Relaxed structures from a DFT study of the Σ53 (6-41)[11-2] symmetric tilt grain boundary in fcc Al

They can include metastable forms and reference structures, such as a clean host or a free molecule. Learned potentials proposed many of the starting structures, and made any amorphous part.

One form of the boundary (Al100), relaxed in r2SCAN:
100
Lattice="4.8924 0 0 -1.6308 11.8725 0 0 0 28.2044" pbc="T T T"
Al -0.002 3.329 0.189
Al 2.429 10.422 0.413
Al 1.636 5.585 0.67
Al 0.815 0.786 0.945
Al 3.26 7.866 1.119
Al 2.433 2.991 1.586
Al -0.029 10.087 1.805
Al 4.089 5.229 2.051
Al 3.256 0.463 2.324
Al 0.819 7.536 2.457
Al -0.043 2.661 3.023
Al 2.394 9.742 3.212
Al 1.645 4.874 3.442
Al 0.816 0.14 3.68
Al 3.28 7.201 3.764
Al 2.334 2.367 4.553
Al -0.104 9.422 4.67
Al 4.085 4.565 4.874
Al 0.862 6.899 5.049
Al 1.648 11.71 5.005
Al -0.235 2.175 6.341
Al 1.623 4.422 6.341
Al 3.32 6.755 6.341
Al 2.252 9.258 6.341
Al -0.793 11.513 6.341
Al 0.862 6.899 7.633
Al 1.648 11.71 7.677
Al 4.085 4.565 7.809
Al -0.104 9.422 8.012
Al 2.334 2.367 8.129
Al 3.28 7.201 8.918
Al 0.816 0.14 9.003
Al 1.645 4.874 9.241
Al 2.394 9.742 9.47
Al -0.043 2.661 9.659
Al 0.819 7.536 10.225
Al 3.256 0.463 10.359
Al 4.089 5.229 10.632
Al -0.029 10.087 10.877
Al 2.433 2.991 11.097
Al 3.26 7.866 11.564
Al 0.815 0.786 11.737
Al 1.636 5.585 12.013
Al 2.429 10.422 12.27
Al -0.002 3.329 12.493
Al 0.814 8.203 12.918
Al 3.27 1.117 13.124
Al -0.815 5.936 13.392
Al -0.008 10.756 13.661
Al 2.448 3.669 13.866
Al 3.263 8.543 14.291
Al 0.832 1.451 14.515
Al 1.625 6.288 14.772
Al 2.447 11.086 15.047
Al 0.002 4.007 15.221
Al 0.828 8.882 15.688
Al 3.29 1.786 15.907
Al -0.827 6.644 16.153
Al 0.006 11.409 16.426
Al 2.443 4.337 16.559
Al 3.304 9.211 17.125
Al 0.867 2.131 17.314
Al 1.617 6.999 17.544
Al 2.445 11.732 17.782
Al -0.018 4.672 17.867
Al 0.927 9.506 18.656
Al 3.366 2.451 18.772
Al -0.823 7.307 18.976
Al 1.613 0.163 19.108
Al 2.4 4.974 19.151
Al 4.054 0.359 20.443
Al 1.01 2.615 20.443
Al -0.058 5.117 20.443
Al 1.639 7.45 20.443
Al 3.497 9.697 20.443
Al 2.4 4.974 21.735
Al 1.613 0.163 21.779
Al -0.823 7.307 21.911
Al 3.366 2.451 22.114
Al 0.927 9.506 22.231
Al -0.018 4.672 23.02
Al 2.445 11.732 23.105
Al 1.617 6.999 23.343
Al 0.867 2.131 23.573
Al 3.304 9.211 23.761
Al 2.443 4.337 24.327
Al 0.006 11.409 24.461
Al -0.827 6.644 24.734
Al 3.29 1.786 24.979
Al 0.828 8.882 25.199
Al 0.002 4.007 25.666
Al 2.447 11.086 25.84
Al 1.625 6.288 26.115
Al 0.832 1.451 26.372
Al 3.263 8.543 26.595
Al 2.448 3.669 27.021
Al -0.008 10.756 27.226
Al -0.815 5.936 27.495
Al 3.27 1.117 27.763
Al 0.814 8.203 27.968

One form of the boundary (Al102), relaxed in r2SCAN:
102
Lattice="4.8924 0 0 -1.6308 11.8725 0 0 0 28.7427" pbc="T T T"
Al 0.419 9.105 0.159
Al -0.412 4.324 0.446
Al 2.046 11.378 0.659
Al 1.219 6.523 1.053
Al 0.39 1.743 1.317
Al 2.871 8.754 1.541
Al 2.034 3.996 1.826
Al -0.395 11.053 1.984
Al 3.641 6.187 2.489
Al 2.82 1.394 2.718
Al 0.431 8.393 2.928
Al -0.404 3.67 3.186
Al 2.063 10.719 3.286
Al 1.13 5.884 4.016
Al 0.332 1.066 4.166
Al 2.876 8.065 4.364
Al 2.061 3.355 4.51
Al -0.36 10.396 4.558
Al 2.689 0.889 5.844
Al -0.379 3.145 5.844
Al 3.432 5.677 5.844
Al 0.411 7.905 5.844
Al 2.095 10.233 5.844
Al -0.36 10.396 7.131
Al 2.061 3.355 7.179
Al 2.876 8.065 7.325
Al 0.332 1.066 7.523
Al 1.13 5.884 7.672
Al 2.063 10.719 8.403
Al -0.404 3.67 8.502
Al 0.431 8.393 8.761
Al 2.82 1.394 8.971
Al 3.641 6.187 9.199
Al -0.395 11.053 9.705
Al 2.034 3.996 9.862
Al 2.871 8.754 10.148
Al 0.39 1.743 10.371
Al 1.219 6.523 10.635
Al 2.046 11.378 11.029
Al -0.412 4.324 11.243
Al 0.419 9.105 11.529
Al 2.842 2.082 11.758
Al 3.67 6.867 12.038
Al -0.405 11.707 12.363
Al 2.037 4.662 12.63
Al 2.865 9.449 12.913
Al 0.397 2.424 13.147
Al 1.225 7.211 13.43
Al 3.667 0.165 13.697
Al -0.408 5.005 14.022
Al 0.42 9.79 14.302
Al 2.843 2.768 14.531
Al 3.673 7.548 14.817
Al 1.216 0.495 15.031
Al 2.042 5.35 15.425
Al 2.871 10.129 15.689
Al 0.391 3.118 15.912
Al 1.228 7.876 16.198
Al 3.656 0.819 16.355
Al -0.379 5.686 16.861
Al 0.441 10.478 17.089
Al 2.831 3.48 17.299
Al 3.665 8.203 17.558
Al 1.198 1.154 17.657
Al 2.131 5.989 18.387
Al 2.93 10.807 18.537
Al 0.386 3.807 18.735
Al 3.621 1.476 18.929
Al 1.201 8.518 18.881
Al 1.167 1.639 20.216
Al 2.85 3.967 20.216
Al -0.17 6.195 20.216
Al 3.641 8.728 20.216
Al 0.573 10.984 20.216
Al 3.621 1.476 21.502
Al 1.201 8.518 21.55
Al 0.386 3.807 21.696
Al 2.93 10.807 21.894
Al 2.131 5.989 22.044
Al 1.198 1.154 22.774
Al 3.665 8.203 22.874
Al 2.831 3.48 23.132
Al 0.441 10.478 23.342
Al -0.379 5.686 23.571
Al 3.656 0.819 24.076
Al 1.228 7.876 24.234
Al 0.391 3.118 24.519
Al 2.871 10.129 24.743
Al 2.042 5.35 25.007
Al 1.216 0.495 25.401
Al 3.673 7.548 25.614
Al 2.843 2.768 25.901
Al 0.42 9.79 26.129
Al -0.408 5.005 26.409
Al 3.667 0.165 26.734
Al 1.225 7.211 27.001
Al 0.397 2.424 27.284
Al 2.865 9.449 27.518
Al 2.037 4.662 27.801
Al -0.405 11.707 28.068
Al 3.67 6.867 28.394
Al 2.842 2.082 28.673

One form of the boundary (Al198), relaxed in r2SCAN:
198
Lattice="9.7849 0 0 3.2616 11.8725 0 0 0 27.9761" pbc="T T T"
Al 6.092 6.907 0.235
Al 10.987 6.901 0.222
Al 5.301 2.094 0.439
Al 10.195 2.084 0.449
Al 2.837 9.151 0.752
Al 7.725 9.151 0.752
Al 2.036 4.349 0.95
Al 6.928 4.353 0.946
Al 9.373 11.398 1.224
Al 4.483 11.379 1.3
Al 3.641 6.581 1.625
Al 8.518 6.586 1.622
Al 2.86 1.744 1.839
Al 7.756 1.744 1.824
Al 5.271 8.824 2.138
Al 10.168 8.807 2.098
Al 4.482 4.024 2.292
Al 9.372 4.013 2.287
Al 6.906 11.045 2.709
Al 11.847 11.054 2.68
Al 6.062 6.237 3.036
Al 10.969 6.215 2.996
Al 0.435 1.384 3.225
Al 5.305 1.402 3.205
Al 2.791 8.507 3.528
Al 2.043 3.675 3.626
Al 6.928 3.689 3.627
Al 7.707 8.535 3.563
Al 9.437 10.795 3.882
Al 4.419 10.718 4.136
Al 8.503 5.864 4.4
Al 3.545 5.884 4.469
Al 7.778 1.069 4.626
Al 2.884 0.991 4.675
Al 10.146 8.106 4.829
Al 4.495 3.336 4.909
Al 9.404 3.34 4.916
Al 5.208 8.144 4.852
Al 11.702 10.452 5.671
Al 0.46 0.733 6.187
Al 5.301 0.825 6.188
Al 2.057 3.115 6.212
Al 6.962 3.109 6.222
Al 5.798 5.591 6.198
Al 10.779 5.663 6.206
Al 7.579 7.673 6.213
Al 2.785 7.888 6.232
Al 8.8 9.999 6.217
Al 6.168 10.421 6.219
Al 4.504 3.303 7.515
Al 9.397 3.277 7.512
Al 5.213 8.118 7.58
Al 10.167 8.106 7.589
Al 7.828 0.894 7.671
Al 2.885 0.971 7.738
Al 3.554 5.841 7.952
Al 8.514 5.829 8.007
Al 4.401 10.683 8.284
Al 9.467 10.742 8.552
Al 2.046 3.627 8.8
Al 6.943 3.628 8.805
Al 2.804 8.467 8.919
Al 7.716 8.48 8.871
Al 0.435 1.33 9.19
Al 5.327 1.356 9.196
Al 6.073 6.187 9.377
Al 10.974 6.173 9.418
Al 6.916 11.001 9.685
Al 11.859 11.008 9.755
Al 4.489 3.981 10.129
Al 9.383 3.968 10.132
Al 5.289 8.78 10.289
Al 10.181 8.758 10.326
Al 2.878 1.695 10.574
Al 7.768 1.693 10.579
Al 3.651 6.537 10.794
Al 8.529 6.535 10.799
Al 4.502 11.337 11.126
Al 9.38 11.353 11.2
Al 2.047 4.301 11.471
Al 6.938 4.305 11.476
Al 2.849 9.105 11.681
Al 7.736 9.105 11.665
Al 5.311 2.049 11.976
Al 10.206 2.041 11.968
Al 6.102 6.857 12.184
Al 10.998 6.85 12.199
Al 6.933 11.67 12.481
Al 11.834 11.678 12.518
Al 4.498 4.638 12.84
Al 9.388 4.633 12.842
Al 5.301 9.439 13.054
Al 10.192 9.441 13.071
Al 2.865 2.382 13.335
Al 7.76 2.383 13.351
Al 3.67 7.19 13.569
Al 8.558 7.187 13.567
Al 1.223 0.149 13.888
Al 6.127 0.155 13.919
Al 2.059 4.972 14.21
Al 6.954 4.965 14.223
Al 2.851 9.788 14.437
Al 7.745 9.778 14.427
Al 5.322 2.722 14.74
Al 10.209 2.721 14.741
Al 6.118 7.52 14.934
Al 11.011 7.524 14.938
Al 3.673 0.474 15.212
Al 8.563 0.494 15.288
Al 4.529 5.287 15.61
Al 9.406 5.291 15.613
Al 5.291 10.128 15.812
Al 10.186 10.129 15.827
Al 7.776 3.048 16.126
Al 2.878 3.065 16.086
Al 8.565 7.848 16.28
Al 3.675 7.859 16.275
Al 1.2 0.819 16.668
Al 6.14 0.828 16.697
Al 6.984 5.635 17.025
Al 2.077 5.658 16.984
Al 7.741 10.471 17.193
Al 12.611 10.488 17.213
Al 10.255 3.365 17.516
Al 5.339 3.337 17.551
Al 6.119 8.184 17.616
Al 11.003 8.197 17.614
Al 3.61 1.077 17.87
Al 8.628 1.155 18.124
Al 4.543 6.009 18.388
Al 9.501 5.988 18.457
Al 5.269 10.803 18.614
Al 10.162 10.881 18.663
Al 7.838 3.729 18.84
Al 2.9 3.767 18.817
Al 3.643 8.533 18.904
Al 8.552 8.537 18.897
Al 1.344 1.42 19.659
Al 6.878 1.451 20.207
Al 4.246 1.874 20.205
Al 10.261 3.984 20.22
Al 5.468 4.199 20.201
Al 2.267 6.21 20.194
Al 7.248 6.281 20.186
Al 6.085 8.763 20.211
Al 10.989 8.758 20.2
Al 7.746 11.047 20.176
Al 12.587 11.14 20.175
Al 3.65 8.596 21.5
Al 8.542 8.569 21.503
Al 2.879 3.767 21.577
Al 7.834 3.755 21.568
Al 10.161 10.902 21.726
Al 5.219 10.978 21.659
Al 9.492 6.032 21.94
Al 4.533 6.043 21.995
Al 8.646 1.189 22.272
Al 3.58 1.13 22.54
Al 6.104 8.245 22.793
Al 11 8.245 22.788
Al 5.331 3.392 22.859
Al 10.242 3.405 22.907
Al 7.719 10.517 23.184
Al 12.611 10.542 23.178
Al 2.073 5.7 23.406
Al 6.973 5.686 23.365
Al 1.188 0.864 23.743
Al 6.131 0.872 23.673
Al 3.664 7.904 24.12
Al 8.557 7.892 24.117
Al 2.865 3.115 24.314
Al 7.758 3.093 24.277
Al 5.278 10.18 24.567
Al 10.169 10.178 24.562
Al 4.518 5.338 24.787
Al 9.395 5.335 24.782
Al 8.545 0.535 25.114
Al 3.667 0.519 25.188
Al 6.108 7.568 25.464
Al 10.999 7.571 25.459
Al 5.31 2.768 25.653
Al 10.197 2.768 25.67
Al 2.84 9.831 25.956
Al 7.735 9.824 25.964
Al 2.048 5.022 26.187
Al 6.945 5.015 26.172
Al 1.213 0.194 26.506
Al 6.114 0.203 26.469
Al 3.658 7.24 26.83
Al 8.548 7.235 26.828
Al 7.746 2.433 27.042
Al 2.854 2.431 27.059
Al 5.286 9.49 27.339
Al 10.182 9.49 27.323
Al 4.488 4.686 27.555
Al 9.377 4.682 27.557
Al 6.92 11.717 27.907
Al 11.824 11.724 27.876

One form of the boundary (Al100), relaxed in r2SCAN:
100
Lattice="4.8924 0 0 -1.6308 11.8725 0 0 0 28.3146" pbc="T T T"
Al 0.41 2.407 0.154
Al 2.852 9.465 0.466
Al 2.041 4.65 0.685
Al -0.409 11.696 1.014
Al 3.665 6.884 1.308
Al 2.854 2.055 1.53
Al 0.399 9.129 1.875
Al -0.41 4.315 2.05
Al 2.032 11.365 2.363
Al 1.218 6.569 2.659
Al 0.4 1.712 2.933
Al 2.846 8.787 3.253
Al 2.037 3.958 3.383
Al -0.417 11.017 3.812
Al 3.675 6.212 4.07
Al 2.833 1.359 4.335
Al 0.383 8.476 4.73
Al -0.441 3.642 4.752
Al 2.03 10.734 5.101
Al 1.226 5.81 5.306
Al 0.385 1.044 5.758
Al 2.836 8.103 6.01
Al 2.003 3.289 6.064
Al 2.803 0.737 7.388
Al 4.438 3.136 7.388
Al 3.008 5.569 7.388
Al 0.295 7.207 7.388
Al 1.014 9.73 7.388
Al -1.368 10.709 7.388
Al 2.003 3.289 8.712
Al 2.836 8.103 8.766
Al 0.385 1.044 9.019
Al 1.226 5.81 9.471
Al 2.03 10.734 9.676
Al -0.441 3.642 10.024
Al 0.383 8.476 10.047
Al 2.833 1.359 10.442
Al 3.675 6.212 10.707
Al -0.417 11.017 10.965
Al 2.037 3.958 11.394
Al 2.846 8.787 11.524
Al 0.4 1.712 11.844
Al 1.218 6.569 12.118
Al 2.032 11.365 12.414
Al -0.41 4.315 12.726
Al 0.399 9.129 12.901
Al 2.854 2.055 13.247
Al 3.665 6.884 13.468
Al -0.409 11.696 13.763
Al 2.041 4.65 14.092
Al 2.852 9.465 14.311
Al 0.41 2.407 14.623
Al 1.22 7.223 14.842
Al 3.671 0.177 15.171
Al -0.403 4.989 15.466
Al 0.408 9.817 15.687
Al 2.863 2.744 16.033
Al 3.672 7.557 16.208
Al 1.23 0.507 16.52
Al 2.044 5.304 16.816
Al 2.862 10.16 17.09
Al 0.416 3.086 17.41
Al 1.225 7.915 17.54
Al 3.678 0.856 17.969
Al -0.413 5.661 18.227
Al 0.428 10.513 18.493
Al 2.879 3.396 18.887
Al 3.703 8.231 18.91
Al 1.232 1.138 19.258
Al 2.036 6.062 19.463
Al 2.877 10.828 19.915
Al 0.426 3.769 20.168
Al 1.259 8.584 20.222
Al 4.63 1.164 21.546
Al 2.248 2.143 21.546
Al 2.967 4.665 21.546
Al 0.253 6.304 21.546
Al -1.176 8.737 21.546
Al 0.459 11.136 21.546
Al 0.426 3.769 22.924
Al 1.259 8.584 22.87
Al 2.877 10.828 23.176
Al 2.036 6.062 23.628
Al 1.232 1.138 23.833
Al 2.879 3.396 24.204
Al 3.703 8.231 24.182
Al 0.428 10.513 24.599
Al -0.413 5.661 24.864
Al 3.678 0.856 25.122
Al 1.225 7.915 25.552
Al 0.416 3.086 25.681
Al 2.862 10.16 26.001
Al 2.044 5.304 26.275
Al 1.23 0.507 26.571
Al 3.672 7.557 26.884
Al 2.863 2.744 27.059
Al 0.408 9.817 27.404
Al -0.403 4.989 27.626
Al 3.671 0.177 27.92
Al 1.22 7.223 28.249

One form of the boundary (Al198), relaxed in r2SCAN:
198
Lattice="9.7849 0 0 -1.6308 11.8725 0 0 0 28.0254" pbc="T T T"
Al 2.841 5.777 0.239
Al 7.747 5.782 0.206
Al 2.014 0.967 0.542
Al 6.911 0.958 0.525
Al 4.486 8.02 0.745
Al -0.408 8.017 0.763
Al 3.648 3.207 1.059
Al 8.544 3.207 1.059
Al 1.216 10.282 1.264
Al 6.112 10.277 1.253
Al 5.297 5.455 1.534
Al 0.402 5.437 1.609
Al 4.439 0.644 1.93
Al 9.348 0.637 1.932
Al 6.938 7.671 2.135
Al 2.041 7.671 2.152
Al 6.089 2.862 2.407
Al 1.191 2.876 2.451
Al -1.229 9.949 2.606
Al 3.66 9.943 2.598
Al 2.828 5.1 3.017
Al 7.765 5.108 2.994
Al 6.892 0.275 3.304
Al 1.982 0.286 3.35
Al -0.384 7.307 3.543
Al 4.484 7.326 3.519
Al 8.496 2.559 3.842
Al 3.623 2.586 3.877
Al 1.218 9.607 3.948
Al 6.11 9.609 3.939
Al 5.353 4.844 4.197
Al 0.34 4.77 4.448
Al 2.791 11.792 4.704
Al 7.625 11.805 4.777
Al 6.95 6.992 4.949
Al 2.071 6.911 4.986
Al 6.064 2.16 5.144
Al 1.127 2.192 5.17
Al -1.213 9.258 5.227
Al 3.68 9.266 5.231
Al 7.619 4.495 5.973
Al 3.497 1.718 6.53
Al 8.488 1.925 6.55
Al 4.714 4.051 6.537
Al 2.079 4.475 6.54
Al -0.361 6.647 6.507
Al 4.478 6.752 6.512
Al 1.235 9.011 6.529
Al 6.136 9.054 6.542
Al 0.083 11.507 6.533
Al 5.054 11.59 6.513
Al -1.217 9.196 7.834
Al 3.687 9.244 7.832
Al 1.131 2.17 7.9
Al 6.09 2.165 7.91
Al 7.004 6.826 7.992
Al 2.072 6.895 8.066
Al 2.804 11.777 8.344
Al 7.633 11.755 8.283
Al 0.327 4.74 8.617
Al 5.385 4.799 8.874
Al 6.122 9.548 9.133
Al 1.224 9.572 9.112
Al 3.633 2.544 9.19
Al 8.509 2.523 9.239
Al -0.381 7.261 9.51
Al 4.504 7.286 9.52
Al 6.9 0.23 9.744
Al 1.993 0.251 9.709
Al 2.839 5.061 10.018
Al 7.78 5.069 10.078
Al -1.219 9.909 10.449
Al 3.67 9.908 10.46
Al 1.209 2.838 10.616
Al 6.105 2.819 10.653
Al 2.058 7.629 10.898
Al 6.953 7.626 10.907
Al 4.452 0.604 11.129
Al 9.358 0.596 11.125
Al 0.422 5.401 11.455
Al 5.304 5.418 11.526
Al 1.227 10.241 11.792
Al 6.123 10.236 11.806
Al 3.66 3.168 11.995
Al 8.557 3.166 12.011
Al -0.396 7.979 12.293
Al 4.496 7.983 12.307
Al 2.025 0.923 12.517
Al 6.923 0.915 12.531
Al 2.855 5.737 12.812
Al 7.758 5.742 12.849
Al -1.212 10.573 13.17
Al 3.682 10.577 13.172
Al 1.224 3.507 13.386
Al 6.118 3.507 13.404
Al 2.048 8.324 13.665
Al 6.945 8.321 13.683
Al 4.483 1.257 13.899
Al 9.378 1.255 13.901
Al 0.407 6.09 14.218
Al 5.313 6.095 14.252
Al 1.243 10.914 14.538
Al 6.14 10.905 14.555
Al 3.668 3.852 14.757
Al 8.562 3.855 14.775
Al -0.39 8.665 15.071
Al 4.506 8.665 15.072
Al 2.042 1.595 15.266
Al 6.938 1.59 15.276
Al 2.857 6.417 15.547
Al 7.752 6.436 15.622
Al -1.194 11.235 15.945
Al 3.715 11.228 15.942
Al 1.216 4.201 16.148
Al 6.113 4.202 16.165
Al 2.065 9.011 16.419
Al 6.963 8.997 16.463
Al 4.494 1.929 16.611
Al 9.383 1.924 16.618
Al 0.389 6.765 17.007
Al 5.326 6.773 17.03
Al 1.262 11.597 17.317
Al 6.172 11.587 17.363
Al 3.67 4.547 17.531
Al 8.538 4.565 17.556
Al -0.342 9.314 17.854
Al 4.531 9.287 17.89
Al 2.044 2.263 17.951
Al 6.936 2.265 17.961
Al 2.801 7.028 18.209
Al 7.814 7.103 18.46
Al 5.363 0.08 18.717
Al 0.529 0.068 18.79
Al 1.204 4.881 18.962
Al 6.083 4.961 18.998
Al 4.474 2.606 19.244
Al 9.367 2.615 19.24
Al 2.09 9.713 19.157
Al 7.027 9.68 19.183
Al 0.535 7.378 19.985
Al 3.1 0.282 20.525
Al 8.071 0.366 20.546
Al 6.919 2.861 20.542
Al 3.676 5.12 20.525
Al 8.515 5.225 20.52
Al 3.44 7.821 20.55
Al 4.657 10.154 20.543
Al 2.018 2.818 20.554
Al 6.075 7.398 20.553
Al -0.334 9.947 20.562
Al 4.467 2.628 21.844
Al 9.371 2.677 21.847
Al 2.064 9.707 21.923
Al 7.023 9.702 21.913
Al 1.15 5.047 22.004
Al 6.082 4.978 22.079
Al 0.521 0.117 22.296
Al 5.35 0.095 22.357
Al 7.827 7.133 22.629
Al 2.769 7.074 22.887
Al 2.032 2.325 23.146
Al 6.93 2.301 23.125
Al 4.521 9.328 23.203
Al -0.355 9.349 23.251
Al 3.65 4.587 23.533
Al 8.535 4.611 23.523
Al 6.161 11.621 23.722
Al 1.254 11.642 23.757
Al 5.315 6.811 24.031
Al 0.374 6.804 24.09
Al 4.484 1.964 24.473
Al 9.374 1.963 24.462
Al 6.945 9.034 24.629
Al 2.049 9.054 24.665
Al 1.201 4.247 24.92
Al 6.096 4.243 24.911
Al -1.204 11.276 25.138
Al 3.702 11.268 25.142
Al 2.85 6.455 25.538
Al 7.732 6.472 25.467
Al 2.031 1.637 25.819
Al 6.927 1.632 25.805
Al -0.403 8.706 26.024
Al 4.494 8.704 26.008
Al 3.658 3.889 26.32
Al 8.551 3.894 26.305
Al 6.129 10.949 26.53
Al 1.231 10.957 26.544
Al 5.299 6.135 26.825
Al 0.396 6.13 26.862
Al 4.472 1.296 27.185
Al 9.366 1.3 27.182
Al 2.036 8.366 27.417
Al 6.93 8.366 27.398
Al 6.106 3.549 27.677
Al 1.209 3.552 27.696
Al -1.224 10.617 27.914
Al 3.671 10.616 27.912

The cleaved cell (Al100), relaxed in r2SCAN:
100
Lattice="4.8924 0 0 -1.6308 11.8725 0 0 0 41.2044" pbc="T T F"
Al 3.158 6.502 6.962
Al -0.886 11.32 7.241
Al 1.595 4.313 7.499
Al 2.473 9.066 7.698
Al 0.058 2.016 7.932
Al 0.713 6.872 8.165
Al 1.57 11.67 8.428
Al 4.054 4.588 8.768
Al 0.025 9.394 9.03
Al 2.491 2.338 9.249
Al 3.215 7.155 9.65
Al 0.793 0.091 9.908
Al 1.593 4.92 10.174
Al 2.418 9.728 10.428
Al -0.001 2.66 10.678
Al 0.779 7.465 10.973
Al 3.242 0.416 11.233
Al 4.04 5.235 11.526
Al -0.025 10.034 11.784
Al 2.436 2.984 12.011
Al 3.234 7.822 12.36
Al 0.809 0.754 12.619
Al 1.602 5.581 12.896
Al 2.424 10.393 13.168
Al -0.01 3.332 13.4
Al 0.799 8.171 13.732
Al 3.263 1.102 13.983
Al 4.061 5.931 14.261
Al -0.005 10.735 14.531
Al 2.445 3.664 14.746
Al 3.257 8.517 15.118
Al 0.834 1.437 15.369
Al 1.623 6.285 15.624
Al 2.458 11.08 15.905
Al 0.008 4.008 16.098
Al 0.824 8.865 16.505
Al 3.291 1.777 16.753
Al -0.824 6.635 17.002
Al 0.018 11.398 17.272
Al 2.455 4.335 17.414
Al 3.297 9.205 17.918
Al 0.869 2.127 18.138
Al 1.621 7.001 18.374
Al 2.46 11.728 18.629
Al -0.002 4.665 18.726
Al 0.899 9.522 19.433
Al 3.353 2.469 19.584
Al -0.828 7.338 19.81
Al 1.622 0.176 19.953
Al 2.417 4.993 20.003
Al 4.062 0.411 21.288
Al 1.011 2.667 21.263
Al -0.041 5.173 21.295
Al 1.637 7.519 21.281
Al 3.498 9.744 21.286
Al 1.628 0.207 22.626
Al 2.417 5.021 22.584
Al -0.821 7.36 22.772
Al 3.366 2.494 22.976
Al 0.922 9.543 23.123
Al -0.003 4.708 23.866
Al 2.463 11.764 23.948
Al 1.623 7.036 24.192
Al 0.87 2.164 24.418
Al 3.303 9.24 24.638
Al 2.451 4.369 25.156
Al 0.018 11.442 25.299
Al -0.823 6.677 25.582
Al 3.297 1.813 25.822
Al 0.824 8.902 26.066
Al 0.004 4.037 26.496
Al 2.456 11.108 26.674
Al 1.621 6.317 26.949
Al 0.831 1.476 27.21
Al 3.252 8.556 27.459
Al 2.439 3.704 27.828
Al -0.014 10.775 28.038
Al 4.052 5.969 28.308
Al 3.269 1.132 28.577
Al 0.796 8.208 28.834
Al -0.001 3.36 29.206
Al 2.432 10.415 29.42
Al 1.599 5.62 29.679
Al 0.809 0.796 29.969
Al 3.236 7.852 30.228
Al 2.455 3.039 30.535
Al -0.016 10.108 30.77
Al 4.047 5.303 31.032
Al 3.249 0.47 31.296
Al 0.781 7.538 31.553
Al 0.056 2.72 31.964
Al 2.483 9.778 32.174
Al 1.619 4.97 32.438
Al 0.77 0.178 32.773
Al 3.17 7.254 33.041
Al 2.516 2.398 33.282
Al 0.043 9.447 33.502
Al 4.053 4.697 33.704
Al 1.574 11.705 33.965
Al 0.725 6.886 34.242
